Relaxed structures from a DFT study of gaseous GeMe3(vinyl); name: trimethyl(vinyl)germane

They can include metastable forms and fragments. An ion may have rearranged or come apart. Learned potentials proposed many of the starting structures.

The neutral form of GeMe3(vinyl) (5 C, 1 Ge and 12 H atoms, singlet), relaxed in ωB97X-D3(BJ):
18
pbc="F F F"
Ge 0.214 0.172 0.114
C 2.108 -0.029 -0.317
H 2.626 -0.608 0.463
H 2.595 0.956 -0.394
H 2.234 -0.555 -1.276
C 0.04 1.124 1.811
H 0.527 0.562 2.623
H -1.02 1.258 2.074
H 0.512 2.116 1.749
C -0.693 1.161 -1.302
H -1.762 1.285 -1.073
H -0.602 0.639 -2.267
H -0.247 2.161 -1.41
C -1.615 -2.005 -0.482
C -0.598 -1.589 0.279
H -2.059 -3.003 -0.373
H -2.057 -1.365 -1.255
H -0.202 -2.28 1.035

The cation of GeMe3(vinyl) (5 C, 1 Ge and 12 H atoms, charge +1, doublet), relaxed in ωB97X-D3(BJ):
18
pbc="F F F"
Ge 0.341 0.296 -0.045
C 2.224 -0.002 -0.306
H 2.657 -0.576 0.526
H 2.734 0.973 -0.359
H 2.409 -0.533 -1.251
C -0.167 0.911 1.749
H 0.318 0.322 2.538
H -1.256 0.922 1.891
H 0.21 1.948 1.786
C -0.599 1.174 -1.478
H -1.673 1.274 -1.264
H -0.464 0.633 -2.426
H -0.182 2.185 -1.604
C -1.738 -1.822 -0.132
C -0.494 -1.556 0.296
H -2.005 -2.841 -0.46
H -2.51 -1.05 -0.248
H 0.195 -2.258 0.788
